Relaxed structures: KSnFI2

Sheets with different numbers of (001) layers were taken from layered KSnFI2, stacked as in the bulk. Indices refer to the conventional cell of the ordered crystal (P21/m). Each sheet stands free in vacuum, and its atoms and in-plane lattice relaxed.

KSnFI2 (P21/m), relaxed in r2SCAN+rVV10 (our DFT code):
{"group": "P2_1/m", "cell": {"a": 8.24, "b": 4.481, "c": 9.1, "beta": 110.86}, "sites": [["F", "2e", 0.1882, 0.25, 0.5967], ["I", "2e", 0.1176, 0.75, 0.8675], ["I", "2e", 0.4326, 0.25, 0.2878], ["K", "2e", 0.1558, 0.75, 0.4225], ["Sn", "2e", 0.3651, 0.25, 0.8268]]}

A sheet of KSnFI2 (P21/m), 1 layer, relaxed in HSE06+D3 (VASP):
10
Lattice="4.4868 0 0 0 8.3525 0 0 0 19.3709" pbc="T T F"
I 3.365 1.256 6.417
Sn 1.122 3.437 6.823
I 3.365 5.513 7.731
F 1.122 2.758 8.796
K 1.122 8.306 9.012
K 3.365 3.178 10.359
F 3.365 0.373 10.575
I 1.122 5.971 11.64
Sn 3.365 8.046 12.547
I 1.122 1.875 12.954

A sheet of KSnFI2 (P21/m), 1 layer, relaxed in rVV10 (our DFT code):
10
Lattice="4.4809 0 0 0 8.2797 0 0 0 19.3709" pbc="T T F"
I 3.361 1.212 6.429
Sn 1.12 3.444 6.859
I 3.361 5.564 7.8
F 1.12 2.722 8.871
K 1.12 8.268 9.03
K 3.361 3.116 10.341
F 3.361 0.382 10.499
I 1.12 5.82 11.571
Sn 3.361 7.939 12.512
I 1.12 1.892 12.942

A sheet of KSnFI2 (P21/m), 1 layer, relaxed in r2SCAN+D3(BJ) (our DFT code):
10
Lattice="4.4654 0 0 0 8.2758 0 0 0 19.3709" pbc="T T F"
I 3.349 1.261 6.52
Sn 1.116 3.46 6.861
I 3.349 5.521 7.805
F 1.116 2.775 8.823
K 1.116 8.263 9.043
K 3.349 3.116 10.328
F 3.349 0.328 10.548
I 1.116 5.857 11.566
Sn 3.349 7.918 12.51
I 1.116 1.842 12.851

A sheet of KSnFI2 (P21/m), 1 layer, relaxed in r2SCAN+rVV10 (our DFT code):
10
Lattice="4.4566 0 0 0 8.2472 0 0 0 19.3709" pbc="T T F"
I 3.342 1.266 6.546
Sn 1.114 3.465 6.871
I 3.342 5.518 7.826
F 1.114 2.776 8.832
K 1.114 8.242 9.051
K 3.342 3.097 10.32
F 3.342 0.316 10.539
I 1.114 5.821 11.545
Sn 3.342 7.875 12.5
I 1.114 1.826 12.825

A sheet of KSnFI2 (P21/m), 2 layers, relaxed in HSE06+D3 (VASP):
20
Lattice="4.5051 0 0 0 8.3762 0 0 0 27.8637" pbc="T T F"
I 3.379 1.201 6.303
Sn 1.126 3.38 6.708
I 3.379 5.448 7.603
F 1.126 2.701 8.681
K 1.126 8.265 8.868
K 3.379 3.102 10.235
F 3.379 0.264 10.417
I 1.126 5.89 11.444
Sn 3.379 7.949 12.385
I 1.126 1.724 12.758
I 3.379 4.556 15.105
Sn 1.126 6.708 15.479
I 3.379 0.39 16.42
F 1.126 6.016 17.446
K 1.126 3.179 17.629
K 3.379 6.392 18.996
F 3.379 3.58 19.182
I 1.126 0.832 20.26
Sn 3.379 2.9 21.155
I 1.126 5.08 21.561

A sheet of KSnFI2 (P21/m), 2 layers, relaxed in rVV10 (our DFT code):
20
Lattice="4.5109 0 0 0 8.2878 0 0 0 27.8637" pbc="T T F"
I 3.383 1.17 6.404
Sn 1.128 3.394 6.835
I 3.383 5.503 7.768
F 1.128 2.667 8.845
K 1.128 8.218 8.976
K 3.383 3.038 10.303
F 3.383 0.298 10.427
I 1.128 5.741 11.474
Sn 3.383 7.85 12.438
I 1.128 1.763 12.854
I 3.383 4.451 15.01
Sn 1.128 6.652 15.425
I 3.383 0.473 16.39
F 1.128 5.916 17.436
K 1.128 3.176 17.56
K 3.383 6.284 18.888
F 3.383 3.547 19.019
I 1.128 0.711 20.096
Sn 3.383 2.82 21.028
I 1.128 5.044 21.459

A sheet of KSnFI2 (P21/m), 2 layers, relaxed in r2SCAN+D3(BJ) (our DFT code):
20
Lattice="4.4777 0 0 0 8.27 0 0 0 27.8637" pbc="T T F"
I 3.358 1.191 6.479
Sn 1.119 3.386 6.826
I 3.358 5.439 7.768
F 1.119 2.697 8.787
K 1.119 8.183 8.986
K 3.358 3.023 10.292
F 3.358 0.232 10.477
I 1.119 5.748 11.469
Sn 3.358 7.799 12.436
I 1.119 1.701 12.78
I 3.358 4.5 15.084
Sn 1.119 6.672 15.428
I 3.358 0.453 16.395
F 1.119 5.969 17.386
K 1.119 3.177 17.572
K 3.358 6.288 18.878
F 3.358 3.504 19.077
I 1.119 0.762 20.096
Sn 3.358 2.815 21.038
I 1.119 5.01 21.384

A sheet of KSnFI2 (P21/m), 2 layers, relaxed in r2SCAN+rVV10 (our DFT code):
20
Lattice="4.4621 0 0 0 8.2344 0 0 0 27.8637" pbc="T T F"
I 3.347 1.174 6.505
Sn 1.116 3.369 6.839
I 3.347 5.416 7.795
F 1.116 2.676 8.798
K 1.116 8.139 9.003
K 3.347 2.988 10.292
F 3.347 0.217 10.489
I 1.116 5.7 11.47
Sn 3.347 7.747 12.448
I 1.116 1.689 12.786
I 3.347 4.485 15.078
Sn 1.116 6.662 15.416
I 3.347 0.475 16.394
F 1.116 5.957 17.375
K 1.116 3.186 17.572
K 3.347 6.269 18.86
F 3.347 3.498 19.065
I 1.116 0.758 20.068
Sn 3.347 2.805 21.025
I 1.116 5 21.358
